Relaxed structures: I4/mmm RbAgO(100) on I-42d CuInSe2(103)

2 cells of RbAgO(100) on 2 of CuInSe2(103), with [001] along [010]; the film is strained by +4.8% and +0.7% in the plane and −2.5% along its normal. The learned potential PET-MAD placed the film on the substrate, for up to three pairs of terminations. DFT then relaxed up to 6 Å on each side of the interface, with the rest of the substrate held and the rest of the film rigid, and the same atoms of each slab alone.

The interface (32 Ag, 28 Cu, 28 In, 32 O, 32 Rb and 56 Se atoms), relaxed in r2SCAN+rVV10:
208
Lattice="5.7861 0 0 0 20.8847 0 0 0 56" pbc="T T F"
Se 1.65 6.345 6.667
Se 4.543 16.787 6.667
Se 1.608 2.144 7.491
Se 4.501 12.586 7.491
In 0.486 4.49 7.726
In 3.379 14.932 7.726
Se 4.296 8.426 8.394
Se 1.403 18.868 8.394
In 0.384 0.287 8.72
In 3.277 10.73 8.72
Cu 2.697 6.506 8.766
Cu 5.59 16.948 8.766
Se 4.181 4.542 9.284
Se 1.288 14.984 9.284
Cu 2.765 2.543 9.565
Cu 5.658 12.985 9.565
Se 4.184 0.664 10.275
Se 1.291 11.106 10.275
In 5.771 8.8 10.484
In 2.878 19.242 10.484
Se 1.637 6.852 10.93
Se 4.53 17.294 10.93
In 5.75 4.88 11.336
In 2.857 15.322 11.336
Se 1.446 2.746 11.61
Se 4.339 13.188 11.61
Cu 5.784 0.86 12.086
Cu 2.89 11.302 12.086
Se 4.165 9.291 12.53
Se 1.272 19.734 12.53
Cu 2.893 7.282 12.932
Cu 0 17.724 12.932
Se 4.34 5.418 13.431
Se 1.446 15.86 13.431
In 2.893 3.263 13.736
In 0 13.705 13.736
Se 4.514 1.254 14.138
Se 1.621 11.696 14.138
In 0 9.687 14.541
In 2.893 20.129 14.541
Se 1.446 7.532 14.846
Se 4.34 17.974 14.846
Cu 0 5.668 15.345
Cu 2.893 16.11 15.345
Se 1.272 3.658 15.747
Se 4.165 14.1 15.747
Cu 0 1.649 16.149
Cu 2.893 12.091 16.149
Se 4.34 10.227 16.649
Se 1.446 20.669 16.649
In 2.893 8.072 16.954
In 0 18.514 16.954
Se 4.514 6.063 17.356
Se 1.621 16.505 17.356
In 2.893 4.053 17.758
In 0 14.495 17.758
Se 4.34 1.898 18.063
Se 1.446 12.341 18.063
Cu 2.893 0.034 18.562
Cu 0 10.477 18.562
Se 1.272 8.467 18.965
Se 4.165 18.909 18.965
Cu 0 6.458 19.367
Cu 2.893 16.9 19.367
Se 1.446 4.593 19.866
Se 4.34 15.036 19.866
In 0 2.439 20.171
In 2.893 12.881 20.171
Se 1.621 0.429 20.573
Se 4.514 10.872 20.573
In 2.893 8.862 20.975
In 0 19.305 20.975
Se 4.34 6.707 21.28
Se 1.446 17.15 21.28
Cu 2.893 4.843 21.78
Cu 0 15.286 21.78
Se 4.165 2.834 22.182
Se 1.272 13.276 22.182
Cu 2.893 0.824 22.584
Cu 0 11.267 22.584
Se 1.446 9.402 23.083
Se 4.34 19.845 23.083
In 0 7.248 23.388
In 2.893 17.69 23.388
Se 1.627 5.236 23.784
Se 4.521 15.685 23.813
In 0.022 3.209 24.177
In 2.878 13.699 24.185
Se 1.46 1.06 24.517
Se 4.343 11.555 24.481
Cu 2.938 9.681 24.959
Cu 5.75 20.134 25.045
Se 1.177 18.056 25.34
Se 4.143 7.63 25.374
Cu 2.878 5.59 25.806
Cu 5.638 16.081 25.938
Se 4.389 3.753 26.292
Se 1.447 14.242 26.303
In 5.733 12.117 26.625
In 2.859 1.639 26.667
Se 1.5 10.012 26.87
Se 4.321 20.354 26.989
In 0.075 7.732 27.294
In 2.755 18.13 27.363
Cu 0.465 3.91 27.714
Cu 3.33 14.229 27.717
Se 1.73 5.873 27.874
Cu 2.953 11.286 28.032
Se 4.449 16.315 27.997
Cu 0.096 0.557 28.21
Se 1.559 2.159 28.853
Se 4.551 12.575 28.905
O 5.062 8.135 29.126
O 1.816 18.5 29.132
Rb 2.584 8.269 29.971
Ag 1.129 16.843 30.223
Ag 5.595 9.769 30.327
Ag 1.099 20.093 30.262
Ag 5.501 6.467 30.351
Rb 4.126 18.514 30.612
Rb 2.888 4.564 31.431
Rb 3.613 14.892 31.439
Rb 3.534 1.12 31.582
O 0.478 0.5 31.739
O 0.045 5.013 31.747
O 0.617 15.478 31.661
O 0.295 11.055 31.837
Rb 3.086 11.394 31.798
Ag 0.229 6.508 33.118
Ag 0.332 9.503 33.143
Ag 0.58 16.948 33.063
Ag 0.521 19.909 33.115
Rb 0.374 2.802 33.37
Rb 0.43 13.307 33.391
O 3.27 2.805 33.706
O 3.32 13.254 33.718
O 0.387 7.996 34.513
O 0.491 18.413 34.495
Rb 3.259 8.002 34.738
Rb 3.37 18.45 34.765
Ag 3.305 1.284 35.104
Ag 3.305 4.323 35.102
Ag 3.305 11.726 35.104
Ag 3.305 14.765 35.102
O 3.303 5.83 36.51
Rb 0.41 6.122 36.51
Rb 0.412 9.928 36.514
O 3.307 10.219 36.512
O 3.303 16.272 36.51
Rb 0.41 16.565 36.51
Rb 0.412 20.37 36.514
O 3.307 20.662 36.512
Ag 3.305 1.281 37.922
Ag 3.304 4.329 37.923
Ag 3.305 11.724 37.922
Ag 3.304 14.771 37.923
Rb 3.305 8.024 38.327
Rb 3.305 18.466 38.327
O 0.412 8.024 38.584
O 0.412 18.466 38.584
O 3.305 2.804 39.299
O 3.305 13.247 39.299
Rb 0.411 2.804 39.555
Rb 0.411 13.247 39.555
Ag 0.412 6.505 39.965
Ag 0.412 9.544 39.963
Ag 0.412 16.947 39.965
Ag 0.412 19.986 39.963
O 0.41 0.609 41.371
Rb 3.303 0.901 41.371
Rb 3.306 4.707 41.375
O 0.414 4.998 41.373
O 0.41 11.051 41.371
Rb 3.303 11.344 41.371
Rb 3.306 15.149 41.375
O 0.414 15.44 41.373
Ag 0.412 6.502 42.783
Ag 0.411 9.55 42.784
Ag 0.412 16.945 42.783
Ag 0.411 19.992 42.784
Rb 0.412 2.803 43.188
Rb 0.412 13.245 43.188
O 3.301 2.803 43.364
O 3.301 13.245 43.364
O 0.411 8.025 44.185
O 0.411 18.468 44.185
Rb 3.305 8.023 44.586
Rb 3.305 18.466 44.586
Ag 3.304 1.312 44.768
Ag 3.303 4.295 44.766
Ag 3.304 11.754 44.768
Ag 3.303 14.738 44.766
O 3.304 5.762 46.185
Rb 0.41 6.076 46.187
Rb 0.417 9.963 46.196
O 3.306 10.284 46.188
O 3.304 16.205 46.185
Rb 0.41 16.518 46.187
Rb 0.417 20.406 46.196
O 3.306 20.727 46.188
Ag 3.31 1.302 47.624
Ag 3.306 4.313 47.631
Ag 3.31 11.744 47.624
Ag 3.306 14.755 47.631
O 3.314 2.805 48.997
O 3.314 13.247 48.997
Rb 0.414 2.801 49.322
Rb 0.414 13.243 49.322

The strained slab of I4/mmm RbAgO(100) alone (32 Ag, 32 O and 32 Rb atoms), relaxed in r2SCAN+rVV10:
96
Lattice="5.7861 0 0 0 20.8847 0 0 0 34.56" pbc="T T F"
Rb 3.351 8.023 6.867
Rb 3.257 18.468 6.871
O 0.468 8.022 7.196
O 0.351 18.468 7.198
Ag 0.446 6.545 8.597
Ag 0.444 9.499 8.598
Ag 0.383 16.99 8.598
Ag 0.379 19.945 8.599
O 0.408 0.526 10.028
O 0.425 5.08 10.027
O 0.422 10.965 10.026
O 0.413 15.524 10.027
Rb 3.3 0.826 10.066
Rb 3.32 4.776 10.066
Rb 3.317 11.262 10.069
Rb 3.304 15.22 10.066
Ag 0.419 6.543 11.452
Ag 0.418 9.503 11.452
Ag 0.419 16.986 11.452
Ag 0.417 19.948 11.453
Rb 0.418 2.802 11.639
Rb 0.419 13.244 11.634
O 3.312 2.799 12.042
O 3.312 13.241 12.041
O 0.415 8.023 12.866
O 0.424 18.466 12.866
Rb 3.309 8.022 13.072
Rb 3.315 18.465 13.072
Ag 3.313 1.28 13.446
Ag 3.313 4.319 13.444
Ag 3.313 11.723 13.446
Ag 3.313 14.761 13.444
O 3.311 5.826 14.851
Rb 0.418 6.119 14.851
Rb 0.421 9.924 14.856
O 3.316 10.216 14.854
O 3.311 16.268 14.851
Rb 0.418 16.561 14.851
Rb 0.421 20.366 14.856
O 3.316 20.658 14.854
Ag 3.314 1.278 16.263
Ag 3.312 4.325 16.265
Ag 3.314 11.72 16.263
Ag 3.312 14.767 16.265
Rb 3.313 8.02 16.669
Rb 3.313 18.463 16.669
O 0.42 8.02 16.926
O 0.42 18.462 16.926
O 3.313 2.801 17.641
O 3.313 13.243 17.641
Rb 0.42 2.801 17.897
Rb 0.42 13.243 17.897
Ag 0.42 6.501 18.307
Ag 0.42 9.54 18.305
Ag 0.42 16.944 18.307
Ag 0.42 19.983 18.305
O 0.418 0.605 19.712
Rb 3.312 0.897 19.712
Rb 3.314 4.703 19.717
O 0.422 4.994 19.715
O 0.418 11.047 19.712
Rb 3.312 11.34 19.712
Rb 3.314 15.145 19.717
O 0.422 15.437 19.715
Ag 0.421 6.499 21.124
Ag 0.419 9.546 21.126
Ag 0.421 16.941 21.124
Ag 0.419 19.988 21.126
Rb 0.42 2.799 21.529
Rb 0.42 13.242 21.529
O 3.31 2.799 21.706
O 3.31 13.242 21.706
O 0.419 8.022 22.527
O 0.419 18.464 22.527
Rb 3.314 8.019 22.928
Rb 3.314 18.462 22.928
Ag 3.313 1.308 23.11
Ag 3.312 4.292 23.108
Ag 3.313 11.75 23.11
Ag 3.312 14.734 23.108
O 3.312 5.759 24.527
Rb 0.419 6.072 24.528
Rb 0.426 9.96 24.537
O 3.314 10.281 24.53
O 3.312 16.201 24.527
Rb 0.419 16.514 24.528
Rb 0.426 20.402 24.537
O 3.314 20.723 24.53
Ag 3.319 1.298 25.966
Ag 3.315 4.309 25.973
Ag 3.319 11.74 25.966
Ag 3.315 14.752 25.973
O 3.323 2.801 27.339
O 3.323 13.244 27.339
Rb 0.423 2.797 27.664
Rb 0.423 13.24 27.664

The interface (32 Ag, 28 Cu, 28 In, 32 O, 32 Rb and 56 Se atoms), relaxed in r2SCAN+rVV10:
208
Lattice="5.7861 0 0 0 20.8847 0 0 0 56" pbc="T T F"
Se 4.511 4.413 6.621
Se 1.618 14.855 6.621
Se 4.524 0.731 7.416
Se 1.631 11.174 7.416
Cu 2.993 5.796 7.485
Cu 0.1 16.239 7.485
Cu 3.322 2.751 7.831
Cu 0.429 13.194 7.831
In 0.45 9.316 8.56
In 3.343 19.758 8.56
Se 1.503 6.925 8.737
Se 4.396 17.367 8.737
In 5.68 4.821 8.858
In 2.787 15.263 8.858
Se 1.427 2.701 9.263
Se 4.32 13.143 9.263
Cu 5.545 0.83 9.569
Cu 2.652 11.273 9.569
Se 4.167 9.345 10.129
Se 1.274 19.787 10.129
Cu 2.996 7.281 10.62
Cu 0.103 17.723 10.62
Se 4.365 5.368 11.072
Se 1.472 15.81 11.072
In 2.863 3.25 11.357
In 5.756 13.693 11.357
Se 4.518 1.246 11.743
Se 1.625 11.688 11.743
In 0 9.687 12.178
In 2.893 20.129 12.178
Se 1.446 7.532 12.483
Se 4.34 17.974 12.483
Cu 0 5.668 12.983
Cu 2.893 16.11 12.983
Se 1.272 3.658 13.385
Se 4.165 14.1 13.385
Cu 0 1.649 13.787
Cu 2.893 12.091 13.787
Se 4.34 10.227 14.286
Se 1.446 20.669 14.286
In 2.893 8.072 14.591
In 0 18.514 14.591
Se 4.514 6.063 14.994
Se 1.621 16.505 14.994
In 2.893 4.053 15.396
In 0 14.495 15.396
Se 4.34 1.898 15.701
Se 1.446 12.341 15.701
Cu 2.893 0.034 16.2
Cu 0 10.477 16.2
Se 1.272 8.467 16.602
Se 4.165 18.909 16.602
Cu 0 6.458 17.005
Cu 2.893 16.9 17.005
Se 1.446 4.593 17.504
Se 4.34 15.036 17.504
In 0 2.439 17.809
In 2.893 12.881 17.809
Se 1.621 0.429 18.211
Se 4.514 10.872 18.211
In 2.893 8.862 18.613
In 0 19.305 18.613
Se 4.34 6.707 18.918
Se 1.446 17.15 18.918
Cu 2.893 4.843 19.418
Cu 0 15.286 19.418
Se 4.165 2.834 19.82
Se 1.272 13.276 19.82
Cu 2.893 0.824 20.222
Cu 0 11.267 20.222
Se 1.446 9.402 20.721
Se 4.34 19.845 20.721
In 0 7.248 21.026
In 2.893 17.69 21.026
Se 1.621 5.238 21.428
Se 4.514 15.681 21.428
In 0 3.229 21.831
In 2.893 13.671 21.831
Se 1.446 1.074 22.136
Se 4.34 11.517 22.136
Cu 2.893 9.652 22.635
Cu 0 20.095 22.635
Se 4.165 7.643 23.037
Se 1.272 18.085 23.037
Cu 2.935 5.611 23.416
Cu 0.007 16.075 23.436
Se 4.369 3.741 23.949
Se 1.453 14.207 23.953
In 2.926 1.568 24.203
In 5.779 12.058 24.2
Se 1.65 10.087 24.664
Se 4.546 20.467 24.709
In 5.782 8.099 25.05
In 2.809 18.523 25.137
Se 1.431 5.895 25.274
Se 4.247 16.319 25.274
Cu 0.132 3.929 25.806
Cu 2.868 14.44 25.927
Se 4.18 12.425 26.245
Se 1.367 1.92 26.283
Cu 2.74 10.464 26.812
Cu 5.633 20.845 26.873
Se 4.371 8.629 27.143
In 3.014 6.421 27.233
In 5.703 16.819 27.328
Se 1.41 18.966 27.278
In 0.511 12.543 27.724
In 3.476 2.193 27.769
Se 4.691 4.456 27.803
Se 1.621 14.868 27.94
Se 1.7 10.732 28.939
Se 4.6 0.363 28.984
O 2.292 6.6 29.139
O 4.819 16.988 29.155
Rb 5.587 6.905 29.849
Ag 4.308 15.321 30.295
Ag 4.279 18.649 30.315
Ag 2.73 4.958 30.373
Ag 2.8 8.222 30.382
Rb 1.506 17.072 30.518
Rb 0.129 3.035 31.495
Rb 1.074 13.334 31.512
Rb 1.028 20.561 31.565
O 3.07 3.486 31.74
O 3.873 13.921 31.705
O 3.306 9.493 31.892
Rb 0.323 9.868 31.855
O 3.722 19.897 31.859
Ag 3.297 4.96 33.136
Ag 3.752 15.398 33.106
Ag 3.399 7.936 33.185
Ag 3.689 18.371 33.171
Rb 3.565 11.755 33.443
Rb 3.522 1.278 33.454
O 0.626 1.27 33.754
O 0.672 11.712 33.766
O 3.505 6.428 34.548
O 3.611 16.857 34.534
Rb 0.584 6.456 34.794
Rb 0.725 16.917 34.803
Ag 0.656 2.782 35.148
Ag 0.656 13.224 35.148
Ag 0.655 10.185 35.15
Ag 0.655 20.628 35.15
O 0.653 4.289 36.556
Rb 3.547 4.581 36.556
Rb 3.549 8.387 36.561
O 0.657 8.678 36.558
O 0.653 14.731 36.556
Rb 3.547 15.024 36.556
Rb 3.549 18.829 36.561
O 0.657 19.121 36.558
Ag 0.654 2.788 37.97
Ag 0.656 10.183 37.968
Ag 0.654 13.23 37.97
Ag 0.656 20.625 37.968
Rb 0.655 6.483 38.373
Rb 0.655 16.925 38.373
O 3.548 6.483 38.63
O 3.548 16.925 38.63
O 0.655 1.264 39.346
O 0.655 11.706 39.346
Rb 3.548 1.263 39.602
Rb 3.548 11.706 39.602
Ag 3.548 4.964 40.011
Ag 3.549 8.003 40.009
Ag 3.548 15.406 40.011
Ag 3.549 18.445 40.009
Rb 0.656 3.166 41.422
O 3.551 3.457 41.419
O 3.546 9.51 41.417
Rb 0.653 9.803 41.417
Rb 0.656 13.608 41.422
O 3.551 13.899 41.419
O 3.546 19.952 41.417
Rb 0.653 20.245 41.417
Ag 3.549 4.961 42.829
Ag 3.547 8.009 42.831
Ag 3.549 15.404 42.829
Ag 3.547 18.451 42.831
Rb 3.548 1.262 43.234
Rb 3.548 11.704 43.234
O 0.652 1.262 43.411
O 0.652 11.704 43.411
O 3.547 6.485 44.232
O 3.547 16.927 44.232
Rb 0.656 6.482 44.632
Rb 0.656 16.925 44.632
Ag 0.654 2.755 44.812
Ag 0.655 10.213 44.814
Ag 0.654 13.197 44.812
Ag 0.655 20.655 44.814
O 0.654 4.221 46.232
Rb 3.547 4.535 46.233
Rb 3.554 8.422 46.242
O 0.656 8.743 46.234
O 0.654 14.664 46.232
Rb 3.547 14.977 46.233
Rb 3.554 18.865 46.242
O 0.656 19.186 46.234
Ag 0.657 2.772 47.677
Ag 0.661 10.203 47.67
Ag 0.657 13.214 47.677
Ag 0.661 20.645 47.67
O 0.665 1.264 49.044
O 0.665 11.706 49.044
Rb 3.551 1.26 49.369
Rb 3.551 11.702 49.369
